Relaxed structures from a DFT study of interstitial Co at the Lomer edge dislocation in Ge (Fd-3m)

They can include metastable forms and reference structures, such as a clean host or a free molecule. Learned potentials proposed many of the starting structures, and made any amorphous part.

The defect in the perfect supercell (CoGe576, charge -1), relaxed in r2SCAN:
577
Lattice="20.8635 -19.6703 0 20.8635 19.6703 0 0 0 16.0607" pbc="T T T"
Ge 20.863 -17.21 0
Ge 23.181 -16.392 0
Ge 16.229 -13.93 0
Ge 23.184 -13.933 0
Ge 18.547 -13.111 0
Ge 25.502 -13.115 0
Ge 11.591 -10.652 0
Ge 18.549 -10.653 0
Ge 25.507 -10.654 0
Ge 27.834 -9.857 -0.001
Ge 13.909 -9.834 0
Ge 20.867 -9.833 0
Ge 13.91 -7.376 0
Ge 20.867 -7.375 -0.001
Ge 9.271 -6.557 0
Ge 16.228 -6.557 0
Ge 23.184 -6.556 -0.001
Ge 30.096 -6.514 0.003
Ge 9.272 -4.099 0
Ge 16.229 -4.099 0
Ge 23.186 -4.097 0
Ge 30.111 -4.069 0
Ge 37.076 -4.085 0
Ge 4.633 -3.279 0
Ge 11.59 -3.28 0
Ge 18.547 -3.28 0
Ge 25.504 -3.278 0
Ge 32.454 -3.315 -0.001
Ge 4.634 -0.821 0
Ge 11.591 -0.823 0
Ge 18.547 -0.822 0
Ge 25.502 -0.818 0
Ge 32.454 -0.84 0
Ge 39.406 -0.818 0
Ge -0.003 0.001 0
Ge 6.952 -0.003 0
Ge 13.91 -0.004 0
Ge 20.865 0 0
Ge 27.818 0.011 0
Ge 34.766 0.006 0
Ge 6.954 2.455 0
Ge 13.909 2.452 0
Ge 20.863 2.459 0
Ge 27.816 2.467 -0.001
Ge 34.772 2.463 0
Ge 9.273 3.273 0
Ge 16.228 3.271 0
Ge 23.181 3.28 0
Ge 30.136 3.285 0
Ge 37.091 3.283 0
Ge 9.276 5.729 0
Ge 16.227 5.727 0
Ge 23.18 5.739 0
Ge 30.135 5.742 0
Ge 11.591 6.561 0
Ge 18.542 6.557 0
Ge 25.497 6.56 0
Ge 32.454 6.56 0
Ge 11.59 9.021 0
Ge 18.539 9.017 0
Ge 25.497 9.018 0
Ge 13.919 9.808 0
Ge 20.858 9.836 0
Ge 27.816 9.838 0
Ge 20.861 12.295 0
Ge 27.816 12.295 0
Ge 16.177 13.127 0
Ge 23.178 13.114 0
Ge 23.178 15.572 0
Ge 18.537 16.392 0
Ge 19.708 -16.385 2.008
Ge 19.709 -13.928 2.007
Ge 26.656 -13.943 2.007
Ge 15.069 -13.111 2.007
Ge 22.026 -13.11 2.007
Ge 15.07 -10.653 2.007
Ge 22.029 -10.652 2.007
Ge 28.979 -10.679 2.014
Ge 10.431 -9.833 2.007
Ge 17.388 -9.834 2.007
Ge 24.346 -9.831 2.007
Ge 10.431 -7.375 2.007
Ge 17.388 -7.376 2.007
Ge 24.347 -7.371 2.006
Ge 31.302 -7.422 1.999
Ge 12.75 -6.557 2.007
Ge 19.706 -6.558 2.007
Ge 26.67 -6.56 2.005
Ge 33.631 -6.515 2.045
Ge 5.793 -4.098 2.007
Ge 12.75 -4.099 2.007
Ge 19.707 -4.099 2.007
Ge 26.664 -4.098 2.007
Ge 33.624 -4.069 2.029
Ge 8.111 -3.28 2.007
Ge 15.069 -3.281 2.007
Ge 22.025 -3.279 2.007
Ge 28.972 -3.25 2.012
Ge 35.936 -3.251 2.012
Ge 1.155 -0.822 2.007
Ge 8.112 -0.822 2.007
Ge 15.069 -0.823 2.008
Ge 22.024 -0.82 2.007
Ge 28.974 -0.798 2.013
Ge 35.937 -0.799 2.007
Ge 3.473 -0.004 2.007
Ge 10.431 -0.004 2.008
Ge 17.388 -0.004 2.008
Ge 24.343 0.001 2.007
Ge 31.298 0.007 2.002
Ge 38.254 0.012 2.008
Ge 3.474 2.454 2.007
Ge 10.432 2.453 2.008
Ge 17.387 2.454 2.009
Ge 24.341 2.46 2.008
Ge 31.295 2.463 2.007
Ge 38.254 2.468 2.007
Ge 5.791 3.271 2.007
Ge 12.75 3.272 2.007
Ge 19.704 3.278 2.008
Ge 26.658 3.284 2.008
Ge 33.613 3.284 2.007
Ge 12.748 5.728 2.005
Ge 19.702 5.737 2.007
Ge 26.657 5.742 2.008
Ge 33.613 5.741 2.007
Ge 8.109 6.539 2.007
Ge 15.07 6.538 2.013
Ge 22.02 6.558 2.007
Ge 28.975 6.561 2.008
Ge 15.072 8.991 2.004
Ge 22.019 9.017 2.007
Ge 28.975 9.019 2.008
Ge 10.427 9.808 2.018
Ge 17.379 9.839 2.006
Ge 24.337 9.837 2.007
Ge 17.37 12.301 1.993
Ge 24.338 12.295 2.007
Ge 19.694 13.109 2.005
Ge 26.656 13.114 2.007
Ge 19.698 15.569 2.006
Ge 22.016 16.39 2.007
Ge 20.864 -17.211 4.015
Ge 23.182 -16.391 4.015
Ge 16.229 -13.929 4.015
Ge 23.184 -13.932 4.015
Ge 18.547 -13.111 4.015
Ge 25.502 -13.112 4.014
Ge 11.59 -10.652 4.015
Ge 18.548 -10.653 4.015
Ge 25.506 -10.652 4.015
Ge 13.909 -9.834 4.015
Ge 20.867 -9.834 4.014
Ge 27.823 -9.831 4.012
Ge 13.91 -7.376 4.015
Ge 20.866 -7.376 4.015
Ge 27.837 -7.369 4.01
Ge 9.271 -6.556 4.015
Ge 16.228 -6.558 4.015
Ge 23.184 -6.557 4.014
Ge 30.159 -6.544 3.978
Ge 9.272 -4.098 4.015
Ge 16.229 -4.101 4.015
Ge 23.184 -4.098 4.016
Ge 30.142 -4.085 4.006
Ge 37.087 -4.099 4.013
Ge 4.633 -3.279 4.015
Ge 11.591 -3.28 4.015
Ge 18.548 -3.281 4.015
Ge 25.503 -3.279 4.014
Ge 32.453 -3.251 4.023
Ge 4.634 -0.821 4.015
Ge 11.591 -0.823 4.015
Ge 18.547 -0.823 4.015
Ge 25.502 -0.819 4.016
Ge 32.45 -0.798 4.021
Ge 39.407 -0.819 4.014
Ge -0.002 0.001 4.015
Ge 6.953 -0.003 4.015
Ge 13.91 -0.004 4.015
Ge 20.865 0 4.015
Ge 27.816 0.013 4.02
Ge 34.772 0.01 4.016
Ge 6.954 2.455 4.015
Ge 13.909 2.454 4.016
Ge 20.863 2.459 4.015
Ge 27.815 2.469 4.019
Ge 34.772 2.466 4.016
Ge 9.272 3.272 4.016
Ge 16.229 3.27 4.019
Ge 23.181 3.28 4.015
Ge 30.135 3.284 4.015
Ge 37.091 3.284 4.015
Ge 9.273 5.728 4.016
Ge 16.228 5.726 4.019
Ge 23.18 5.738 4.015
Ge 30.135 5.741 4.015
Ge 11.594 6.538 4.021
Ge 18.542 6.558 4.015
Ge 25.497 6.561 4.015
Ge 32.453 6.56 4.015
Ge 11.586 8.991 4.019
Ge 18.54 9.018 4.013
Ge 25.497 9.019 4.015
Ge 13.902 9.813 4.004
Ge 20.859 9.836 4.015
Ge 27.815 9.839 4.015
Ge 13.906 12.271 4.008
Ge 20.858 12.295 4.013
Ge 27.817 12.296 4.015
Ge 16.221 13.11 4.009
Ge 23.177 13.114 4.015
Ge 23.178 15.572 4.014
Ge 18.542 16.391 4.015
Ge 19.704 -16.391 6.023
Ge 19.706 -13.932 6.022
Ge 26.661 -13.932 6.022
Ge 15.068 -13.111 6.023
Ge 22.024 -13.113 6.022
Ge 15.069 -10.653 6.023
Ge 22.026 -10.654 6.022
Ge 28.981 -10.653 6.021
Ge 10.43 -9.832 6.022
Ge 17.388 -9.834 6.022
Ge 24.344 -9.834 6.022
Ge 10.431 -7.375 6.022
Ge 17.387 -7.376 6.023
Ge 24.345 -7.375 6.021
Ge 31.29 -7.368 6.007
Ge 12.749 -6.557 6.022
Ge 19.706 -6.558 6.023
Ge 26.666 -6.561 6.018
Ge 33.611 -6.562 6.014
Ge 5.794 -4.098 6.022
Ge 12.75 -4.1 6.022
Ge 19.707 -4.1 6.023
Ge 26.663 -4.101 6.022
Ge 33.61 -4.099 6.02
Ge 8.112 -3.279 6.023
Ge 15.069 -3.282 6.022
Ge 22.025 -3.279 6.023
Ge 28.981 -3.279 6.021
Ge 35.928 -3.279 6.021
Ge 1.158 -0.819 6.023
Ge 8.113 -0.821 6.023
Ge 15.07 -0.825 6.022
Ge 22.024 -0.82 6.023
Ge 28.977 -0.817 6.023
Ge 35.929 -0.819 6.022
Ge 3.476 0.001 6.023
Ge 10.432 -0.003 6.023
Ge 17.388 -0.005 6.024
Ge 24.342 0 6.023
Ge 31.292 0.013 6.028
Ge 38.247 0.001 6.022
Ge 3.478 2.459 6.023
Ge 10.433 2.454 6.024
Ge 17.388 2.452 6.025
Ge 24.34 2.46 6.023
Ge 31.291 2.469 6.027
Ge 38.249 2.459 6.022
Ge 5.796 3.279 6.022
Ge 12.753 3.27 6.027
Ge 19.704 3.279 6.022
Ge 26.656 3.287 6.025
Ge 33.611 3.284 6.024
Ge 12.752 5.726 6.027
Ge 19.702 5.738 6.022
Ge 26.656 5.744 6.024
Ge 33.613 5.742 6.023
Ge 8.116 6.558 6.021
Ge 15.068 6.555 6.023
Ge 22.02 6.559 6.023
Ge 28.974 6.563 6.022
Ge 15.064 9.016 6.021
Ge 22.019 9.017 6.022
Ge 28.975 9.02 6.022
Ge 10.435 9.84 6.019
Ge 17.382 9.838 6.021
Ge 24.337 9.839 6.022
Ge 17.383 12.298 6.02
Ge 24.339 12.297 6.022
Ge 19.702 13.113 6.023
Ge 26.657 13.115 6.022
Ge 19.703 15.573 6.022
Ge 22.02 16.392 6.023
Ge 20.863 -17.211 8.03
Ge 23.181 -16.391 8.03
Ge 16.227 -13.932 8.03
Ge 23.184 -13.932 8.03
Ge 18.545 -13.113 8.03
Ge 25.502 -13.112 8.03
Ge 11.59 -10.651 8.03
Ge 18.547 -10.655 8.03
Ge 25.504 -10.653 8.03
Ge 13.909 -9.833 8.03
Ge 20.865 -9.835 8.03
Ge 27.822 -9.834 8.03
Ge 13.909 -7.376 8.03
Ge 20.866 -7.377 8.03
Ge 27.819 -7.374 8.03
Ge 9.272 -6.556 8.03
Ge 16.227 -6.558 8.03
Ge 23.184 -6.558 8.03
Ge 30.14 -6.564 8.03
Ge 9.272 -4.099 8.03
Ge 16.229 -4.1 8.03
Ge 23.186 -4.099 8.03
Ge 30.137 -4.103 8.03
Ge 37.087 -4.098 8.03
Ge 4.635 -3.277 8.03
Ge 11.591 -3.281 8.03
Ge 18.547 -3.282 8.03
Ge 25.504 -3.28 8.03
Ge 32.455 -3.281 8.03
Ge 4.636 -0.819 8.03
Ge 11.592 -0.824 8.03
Ge 18.548 -0.825 8.03
Ge 25.501 -0.82 8.03
Ge 32.452 -0.819 8.03
Ge 39.407 -0.819 8.03
Ge -0.002 0.001 8.03
Ge 6.954 0 8.03
Ge 13.912 -0.009 8.03
Ge 20.864 0 8.03
Ge 27.818 0.003 8.03
Ge 34.77 0.001 8.03
Ge 13.913 2.447 8.03
Ge 6.956 2.459 8.03
Ge 20.863 2.459 8.03
Ge 27.816 2.463 8.03
Ge 34.771 2.46 8.03
Ge 9.274 3.278 8.03
Ge 16.228 3.275 8.03
Ge 23.181 3.28 8.03
Ge 30.131 3.292 8.03
Ge 37.089 3.279 8.03
Ge 9.274 5.738 8.03
Ge 16.226 5.735 8.03
Ge 23.18 5.739 8.03
Ge 30.132 5.747 8.03
Ge 11.592 6.559 8.03
Ge 18.543 6.558 8.03
Ge 25.496 6.564 8.03
Ge 32.452 6.562 8.03
Ge 11.588 9.02 8.03
Ge 18.54 9.018 8.03
Ge 25.496 9.021 8.03
Ge 13.907 9.84 8.03
Ge 20.859 9.837 8.03
Ge 27.815 9.839 8.03
Ge 13.904 12.302 8.03
Ge 20.863 12.296 8.03
Ge 27.817 12.296 8.03
Ge 16.225 13.113 8.03
Ge 23.181 13.115 8.03
Ge 23.18 15.573 8.03
Ge 18.542 16.392 8.03
Ge 19.703 -16.391 10.038
Ge 19.706 -13.932 10.037
Ge 26.661 -13.932 10.038
Ge 15.068 -13.111 10.037
Ge 22.024 -13.113 10.038
Ge 15.069 -10.653 10.037
Ge 22.026 -10.654 10.037
Ge 28.98 -10.653 10.039
Ge 10.431 -9.832 10.038
Ge 17.387 -9.834 10.038
Ge 24.343 -9.834 10.038
Ge 10.431 -7.375 10.038
Ge 17.387 -7.377 10.037
Ge 24.345 -7.375 10.038
Ge 12.75 -6.557 10.038
Ge 19.706 -6.558 10.037
Ge 26.666 -6.561 10.042
Ge 33.61 -6.562 10.045
Ge 5.794 -4.098 10.038
Ge 12.751 -4.1 10.038
Ge 19.707 -4.1 10.037
Ge 26.663 -4.101 10.039
Ge 33.609 -4.099 10.04
Ge 8.112 -3.279 10.038
Ge 15.069 -3.282 10.038
Ge 22.025 -3.279 10.037
Ge 28.982 -3.279 10.04
Ge 35.928 -3.279 10.04
Ge 1.158 -0.819 10.038
Ge 8.113 -0.821 10.037
Ge 15.07 -0.825 10.038
Ge 22.024 -0.82 10.037
Ge 28.977 -0.817 10.037
Ge 35.929 -0.819 10.039
Ge 3.476 0.001 10.037
Ge 10.432 -0.003 10.037
Ge 17.388 -0.005 10.036
Ge 24.341 0.001 10.037
Ge 31.292 0.013 10.033
Ge 38.247 0 10.038
Ge 3.478 2.459 10.038
Ge 10.433 2.454 10.037
Ge 17.388 2.452 10.036
Ge 24.34 2.46 10.037
Ge 31.291 2.469 10.034
Ge 38.249 2.459 10.038
Ge 5.796 3.279 10.038
Ge 12.753 3.27 10.034
Ge 19.704 3.279 10.038
Ge 26.656 3.287 10.035
Ge 33.611 3.284 10.036
Ge 12.752 5.726 10.033
Ge 19.702 5.738 10.038
Ge 26.656 5.744 10.036
Ge 33.613 5.742 10.037
Ge 8.116 6.558 10.039
Ge 15.068 6.555 10.037
Ge 22.02 6.559 10.038
Ge 28.974 6.564 10.039
Ge 15.064 9.016 10.039
Ge 22.019 9.017 10.038
Ge 28.975 9.021 10.038
Ge 10.434 9.84 10.042
Ge 17.382 9.838 10.039
Ge 24.337 9.839 10.038
Ge 17.383 12.299 10.04
Ge 24.339 12.296 10.038
Ge 19.702 13.113 10.038
Ge 26.657 13.115 10.038
Ge 19.702 15.573 10.038
Ge 22.02 16.392 10.037
Ge 31.289 -7.368 10.055
Ge 20.864 -17.211 12.045
Ge 23.181 -16.391 12.045
Ge 16.229 -13.929 12.045
Ge 23.184 -13.932 12.045
Ge 18.547 -13.111 12.045
Ge 25.502 -13.112 12.046
Ge 11.591 -10.652 12.045
Ge 18.548 -10.653 12.045
Ge 25.505 -10.652 12.045
Ge 13.909 -9.834 12.045
Ge 20.867 -9.834 12.046
Ge 27.823 -9.831 12.048
Ge 13.91 -7.376 12.045
Ge 20.866 -7.376 12.045
Ge 27.837 -7.369 12.049
Ge 9.272 -6.556 12.045
Ge 16.228 -6.558 12.045
Ge 23.184 -6.557 12.045
Ge 9.272 -4.098 12.045
Ge 16.23 -4.101 12.046
Ge 23.184 -4.098 12.044
Ge 37.087 -4.099 12.048
Ge 4.633 -3.279 12.046
Ge 11.591 -3.28 12.045
Ge 18.548 -3.281 12.045
Ge 25.502 -3.279 12.046
Ge 32.453 -3.251 12.037
Ge 4.634 -0.821 12.045
Ge 11.591 -0.823 12.045
Ge 18.547 -0.823 12.045
Ge 25.502 -0.819 12.044
Ge 32.449 -0.798 12.039
Ge 39.407 -0.819 12.046
Ge -0.002 0 12.045
Ge 6.952 -0.003 12.045
Ge 13.91 -0.004 12.045
Ge 20.865 0 12.045
Ge 27.816 0.013 12.04
Ge 34.771 0.01 12.044
Ge 6.954 2.455 12.045
Ge 13.909 2.454 12.044
Ge 20.863 2.459 12.045
Ge 27.815 2.469 12.041
Ge 34.772 2.466 12.044
Ge 9.272 3.272 12.044
Ge 16.229 3.27 12.041
Ge 23.181 3.28 12.045
Ge 30.135 3.284 12.045
Ge 37.091 3.284 12.045
Ge 9.273 5.728 12.044
Ge 16.228 5.726 12.041
Ge 23.18 5.739 12.045
Ge 30.135 5.742 12.045
Ge 11.594 6.538 12.04
Ge 18.542 6.558 12.045
Ge 25.497 6.561 12.045
Ge 32.453 6.561 12.045
Ge 11.585 8.991 12.042
Ge 18.54 9.018 12.047
Ge 25.497 9.019 12.045
Ge 20.859 9.836 12.045
Ge 27.815 9.839 12.046
Ge 13.906 12.271 12.05
Ge 20.858 12.296 12.048
Ge 27.817 12.296 12.046
Ge 23.177 13.114 12.046
Ge 23.178 15.572 12.046
Ge 18.541 16.391 12.045
Ge 30.158 -6.544 12.084
Ge 30.141 -4.085 12.055
Ge 13.902 9.813 12.056
Ge 16.221 13.109 12.051
Ge 28.979 -10.679 14.046
Ge 33.633 -6.515 14.013
Ge 33.624 -4.069 14.03
Ge 28.971 -3.251 14.049
Ge 35.937 -3.251 14.049
Ge 28.974 -0.798 14.047
Ge 15.07 6.538 14.048
Ge 10.427 9.808 14.042
Ge 19.707 -16.385 14.053
Ge 19.709 -13.928 14.053
Ge 26.655 -13.944 14.053
Ge 15.069 -13.11 14.053
Ge 22.026 -13.11 14.053
Ge 15.07 -10.653 14.053
Ge 22.029 -10.652 14.053
Ge 10.431 -9.833 14.053
Ge 17.388 -9.834 14.053
Ge 24.346 -9.831 14.053
Ge 10.431 -7.375 14.053
Ge 17.388 -7.376 14.053
Ge 24.347 -7.372 14.053
Ge 31.304 -7.423 14.061
Ge 12.75 -6.557 14.053
Ge 19.706 -6.557 14.053
Ge 26.669 -6.56 14.054
Ge 5.793 -4.098 14.053
Ge 12.75 -4.099 14.053
Ge 19.707 -4.099 14.053
Ge 26.664 -4.098 14.052
Ge 8.111 -3.28 14.053
Ge 15.069 -3.281 14.053
Ge 22.026 -3.278 14.053
Ge 1.155 -0.822 14.053
Ge 8.112 -0.822 14.053
Ge 15.069 -0.823 14.053
Ge 22.025 -0.82 14.053
Ge 35.937 -0.799 14.053
Ge 3.473 -0.004 14.053
Ge 10.431 -0.004 14.053
Ge 17.388 -0.003 14.052
Ge 24.343 0.001 14.053
Ge 31.298 0.007 14.058
Ge 38.254 0.012 14.053
Ge 3.474 2.454 14.053
Ge 10.432 2.453 14.053
Ge 17.387 2.454 14.052
Ge 24.341 2.46 14.053
Ge 31.295 2.463 14.053
Ge 38.254 2.468 14.053
Ge 5.791 3.271 14.053
Ge 12.75 3.272 14.053
Ge 19.704 3.278 14.053
Ge 26.658 3.284 14.052
Ge 33.613 3.284 14.053
Ge 12.748 5.728 14.055
Ge 19.702 5.737 14.053
Ge 26.657 5.742 14.052
Ge 33.614 5.741 14.053
Ge 8.108 6.538 14.053
Ge 22.02 6.558 14.053
Ge 28.975 6.561 14.053
Ge 15.071 8.991 14.056
Ge 22.019 9.017 14.053
Ge 28.975 9.018 14.053
Ge 17.379 9.839 14.054
Ge 24.337 9.838 14.053
Ge 17.369 12.301 14.068
Ge 24.338 12.296 14.053
Ge 19.694 13.109 14.056
Ge 26.656 13.114 14.053
Ge 19.698 15.569 14.054
Ge 22.016 16.39 14.054
Ge 27.827 -7.399 16.059
Co 32.456 -6.694 16.058
Ge 13.893 12.247 16.057
